Relaxed structures: Pnnm OsAs2(010) on P-4m2 Si3Ge(112) [diamond structure (110)]

5 cells of OsAs2(010) on 2 of Si3Ge(112), with [100] along [1-10]; the film is strained by +2.5% and +1.1% in the plane and −0.4% along its normal. The learned potential PET-MAD placed the film on the substrate, for up to three pairs of terminations. DFT then relaxed up to 6 Å on each side of the interface, with the rest of the substrate held and the rest of the film rigid, and the same atoms of each slab alone.

The interface (80 As, 24 Ge, 8 H, 40 Os and 72 Si atoms), relaxed in r2SCAN+rVV10:
224
Lattice="5.4703 0 0 0 15.5087 0 0 0 60.48" pbc="T T F"
H 0.528 3.796 6.539
H 3.625 5.804 6.523
H 0.528 11.55 6.539
H 3.625 13.559 6.523
H 3.58 1.839 6.553
H 0.485 7.722 6.566
H 3.58 9.593 6.553
H 0.485 15.477 6.566
Si 1.407 3.798 7.746
Si 1.407 11.552 7.746
Si 2.723 1.865 7.78
Ge 2.717 5.775 7.763
Si 1.353 7.719 7.782
Si 2.723 9.62 7.78
Ge 2.717 13.53 7.763
Si 1.353 15.473 7.782
Si 4.115 1.853 9.667
Ge 0.006 3.818 9.675
Si 4.096 5.774 9.702
Si 5.467 7.686 9.694
Si 4.115 9.607 9.667
Ge 0.006 11.573 9.675
Si 4.096 13.529 9.702
Si 5.467 15.441 9.694
Ge 2.735 1.874 11.618
Si 1.366 3.836 11.641
Si 2.737 5.747 11.623
Si 1.374 7.663 11.599
Ge 2.735 9.629 11.618
Si 1.366 11.59 11.641
Si 2.737 13.502 11.623
Si 1.374 15.418 11.599
Si 4.103 5.724 13.536
Si 4.103 13.478 13.536
Si 4.103 1.885 13.574
Si 0 3.805 13.555
Ge 0 7.682 13.555
Si 4.103 9.64 13.574
Si 0 11.559 13.555
Ge 0 15.436 13.555
Si 2.735 1.875 15.494
Si 1.368 3.794 15.474
Ge 2.735 5.752 15.494
Si 1.368 7.71 15.513
Si 2.735 9.629 15.494
Si 1.368 11.549 15.474
Ge 2.735 13.507 15.494
Si 1.368 15.465 15.513
Si 4.103 1.865 17.413
Ge 0 3.823 17.432
Si 0 7.7 17.432
Si 4.103 9.619 17.413
Ge 0 11.577 17.432
Si 0 15.454 17.432
Si 4.103 5.781 17.451
Si 4.103 13.535 17.451
Ge 2.735 1.893 19.371
Si 1.368 3.851 19.39
Si 2.735 5.77 19.371
Si 1.368 7.69 19.352
Ge 2.735 9.648 19.371
Si 1.368 11.606 19.39
Si 2.735 13.525 19.371
Si 1.368 15.444 19.352
Si 4.103 1.922 21.329
Si 0 3.841 21.309
Si 4.103 5.76 21.29
Ge 0 7.718 21.309
Si 4.103 9.676 21.329
Si 0 11.595 21.309
Si 4.103 13.514 21.29
Ge 0 15.472 21.309
Si 2.735 1.911 23.248
Si 1.368 3.831 23.229
Ge 2.735 5.789 23.248
Si 2.735 9.666 23.248
Si 1.368 11.585 23.229
Ge 2.735 13.543 23.248
Si 1.368 7.746 23.267
Si 1.368 15.501 23.267
Si 4.114 1.88 25.147
Ge 5.429 3.853 25.132
Si 5.458 15.469 25.119
Si 0.002 7.724 25.216
Ge 5.466 11.565 25.179
Si 4.127 13.541 25.201
Si 4.066 5.821 25.26
Si 4.057 9.618 25.251
Si 1.431 15.455 26.939
Si 1.382 3.796 27.011
Ge 2.779 1.882 27.107
Si 1.424 11.665 27.087
Si 2.79 13.567 27.132
Si 2.678 5.73 27.212
Si 1.284 7.679 27.212
Ge 2.727 9.65 27.316
Ge 5.424 15.496 28.736
Si 5.418 3.652 28.803
Si 5.452 11.836 28.887
Ge 5.137 7.521 29.057
Si 3.999 1.832 29.177
Si 3.921 5.413 29.222
Si 3.978 13.67 29.184
Si 4.033 9.986 29.389
As 1.36 9.4 30.692
As 1.293 0.089 30.754
As 1.274 3.367 30.759
As 1.262 6.552 30.832
As 1.317 12.351 30.813
Os 3.026 1.726 31.403
Os 3.05 14.005 31.424
Os 3.02 4.95 31.455
Os 3.134 10.853 31.56
Os 3.127 7.935 31.665
As 4.81 0.123 32.313
As 4.799 3.297 32.325
As 4.859 6.366 32.415
As 4.966 9.427 32.389
As 4.844 12.491 32.364
As 2.116 1.696 33.743
As 2.133 4.793 33.778
As 2.182 7.901 33.838
As 2.174 11.007 33.815
As 2.131 14.1 33.757
Os 0.33 0.146 34.584
Os 0.33 3.251 34.592
Os 0.361 6.329 34.632
Os 0.394 9.462 34.636
Os 0.349 12.56 34.613
As 4.02 1.693 35.405
As 4.029 4.794 35.427
As 4.059 11 35.445
As 4.028 14.103 35.414
As 4.087 7.905 35.456
As 1.31 0.157 36.869
As 1.31 3.258 36.869
As 1.31 6.36 36.869
As 1.31 9.462 36.869
As 1.31 12.564 36.869
Os 3.091 1.687 37.692
Os 3.091 4.789 37.692
Os 3.091 7.891 37.692
Os 3.091 10.992 37.692
Os 3.091 14.094 37.692
As 4.874 0.125 38.508
As 4.874 3.226 38.508
As 4.874 6.328 38.508
As 4.874 9.43 38.508
As 4.874 12.531 38.508
As 2.135 1.674 39.958
As 2.135 4.776 39.958
As 2.135 7.878 39.958
As 2.135 10.979 39.958
As 2.135 14.081 39.958
Os 0.353 0.132 40.776
Os 0.353 3.234 40.776
Os 0.353 6.335 40.776
Os 0.353 9.437 40.776
Os 0.353 12.539 40.776
As 4.041 1.702 41.597
As 4.041 4.803 41.597
As 4.041 7.905 41.597
As 4.041 11.007 41.597
As 4.041 14.108 41.597
As 1.31 0.157 43.043
As 1.31 3.258 43.043
As 1.31 6.36 43.043
As 1.31 9.462 43.043
As 1.31 12.564 43.043
Os 3.091 1.687 43.866
Os 3.091 4.789 43.866
Os 3.091 7.891 43.866
Os 3.091 10.992 43.866
Os 3.091 14.094 43.866
As 4.874 0.125 44.682
As 4.874 3.226 44.682
As 4.874 6.328 44.682
As 4.874 9.43 44.682
As 4.874 12.531 44.682
As 2.135 1.674 46.132
As 2.135 4.776 46.132
As 2.135 7.878 46.132
As 2.135 10.979 46.132
As 2.135 14.081 46.132
Os 0.353 0.132 46.95
Os 0.353 3.234 46.95
Os 0.353 6.335 46.95
Os 0.353 9.437 46.95
Os 0.353 12.539 46.95
As 4.041 1.702 47.771
As 4.041 4.803 47.771
As 4.041 7.905 47.771
As 4.041 11.007 47.771
As 4.041 14.108 47.771
As 1.34 0.136 49.2
As 1.34 3.238 49.2
As 1.34 6.34 49.2
As 1.34 9.442 49.2
As 1.34 12.543 49.2
Os 3.085 1.688 50.028
Os 3.085 4.79 50.028
Os 3.085 7.892 50.028
Os 3.085 10.994 50.028
Os 3.085 14.095 50.028
As 4.882 0.138 50.82
As 4.882 3.24 50.82
As 4.882 6.342 50.82
As 4.882 9.444 50.82
As 4.882 12.545 50.82
As 2.106 1.691 52.319
As 2.106 4.793 52.319
As 2.106 7.895 52.319
As 2.106 10.996 52.319
As 2.106 14.098 52.319
Os 0.264 0.141 52.989
Os 0.264 3.243 52.989
Os 0.264 6.344 52.989
Os 0.264 9.446 52.989
Os 0.264 12.548 52.989
As 4.07 1.691 53.971
As 4.07 4.793 53.971
As 4.07 7.895 53.971
As 4.07 10.996 53.971
As 4.07 14.098 53.971

The strained slab of Pnnm OsAs2(010) alone (80 As and 40 Os atoms), relaxed in r2SCAN+rVV10:
120
Lattice="5.4703 0 0 0 15.5087 0 0 0 38.4" pbc="T T F"
As 1.368 0.11 7.527
As 1.368 3.212 7.528
As 1.368 6.314 7.528
As 1.368 9.415 7.528
As 1.368 12.517 7.528
Os 3.038 1.661 8.539
Os 3.038 4.763 8.539
Os 3.038 7.865 8.539
Os 3.038 10.966 8.539
Os 3.038 14.068 8.539
As 4.896 0.111 9.191
As 4.896 3.212 9.191
As 4.896 6.314 9.191
As 4.896 9.416 9.191
As 4.896 12.518 9.191
As 2.16 1.661 10.687
As 2.16 4.763 10.687
As 2.16 7.865 10.687
As 2.16 10.966 10.687
As 2.16 14.068 10.687
Os 0.372 0.111 11.489
Os 0.372 3.212 11.489
Os 0.372 6.314 11.489
Os 0.372 9.416 11.489
Os 0.372 12.518 11.489
As 4.078 1.66 12.313
As 4.078 4.762 12.313
As 4.078 7.864 12.313
As 4.078 10.966 12.313
As 4.078 14.067 12.313
As 1.322 0.121 13.747
As 1.322 3.222 13.747
As 1.322 6.324 13.747
As 1.322 9.426 13.747
As 1.322 12.528 13.747
Os 3.103 1.651 14.57
Os 3.103 4.753 14.57
Os 3.103 7.855 14.57
Os 3.103 10.956 14.57
Os 3.103 14.058 14.57
As 4.886 0.088 15.386
As 4.886 3.19 15.386
As 4.886 6.292 15.386
As 4.886 9.394 15.386
As 4.886 12.495 15.386
As 2.147 1.638 16.837
As 2.147 4.74 16.837
As 2.147 7.842 16.837
As 2.147 10.944 16.837
As 2.147 14.045 16.837
Os 0.365 0.096 17.655
Os 0.365 3.198 17.655
Os 0.365 6.299 17.655
Os 0.365 9.401 17.655
Os 0.365 12.503 17.655
As 4.053 1.666 18.475
As 4.053 4.767 18.475
As 4.053 7.869 18.475
As 4.053 10.971 18.475
As 4.053 14.073 18.475
As 1.322 0.121 19.921
As 1.322 3.222 19.921
As 1.322 6.324 19.921
As 1.322 9.426 19.921
As 1.322 12.528 19.921
Os 3.103 1.651 20.744
Os 3.103 4.753 20.744
Os 3.103 7.855 20.744
Os 3.103 10.956 20.744
Os 3.103 14.058 20.744
As 4.886 0.088 21.561
As 4.886 3.19 21.561
As 4.886 6.292 21.561
As 4.886 9.394 21.561
As 4.886 12.495 21.561
As 2.147 1.638 23.011
As 2.147 4.74 23.011
As 2.147 7.842 23.011
As 2.147 10.944 23.011
As 2.147 14.045 23.011
Os 0.365 0.096 23.829
Os 0.365 3.198 23.829
Os 0.365 6.299 23.829
Os 0.365 9.401 23.829
Os 0.365 12.503 23.829
As 4.053 1.666 24.65
As 4.053 4.767 24.65
As 4.053 7.869 24.65
As 4.053 10.971 24.65
As 4.053 14.073 24.65
As 1.352 0.1 26.079
As 1.352 3.202 26.079
As 1.352 6.304 26.079
As 1.352 9.406 26.079
As 1.352 12.507 26.079
Os 3.097 1.652 26.907
Os 3.097 4.754 26.907
Os 3.097 7.856 26.907
Os 3.097 10.958 26.907
Os 3.097 14.059 26.907
As 4.894 0.102 27.699
As 4.894 3.204 27.699
As 4.894 6.306 27.699
As 4.894 9.408 27.699
As 4.894 12.509 27.699
As 2.118 1.655 29.198
As 2.118 4.757 29.198
As 2.118 7.859 29.198
As 2.118 10.96 29.198
As 2.118 14.062 29.198
Os 0.276 0.105 29.867
Os 0.276 3.207 29.867
Os 0.276 6.308 29.867
Os 0.276 9.41 29.867
Os 0.276 12.512 29.867
As 4.082 1.655 30.85
As 4.082 4.757 30.85
As 4.082 7.859 30.85
As 4.082 10.96 30.85
As 4.082 14.062 30.85
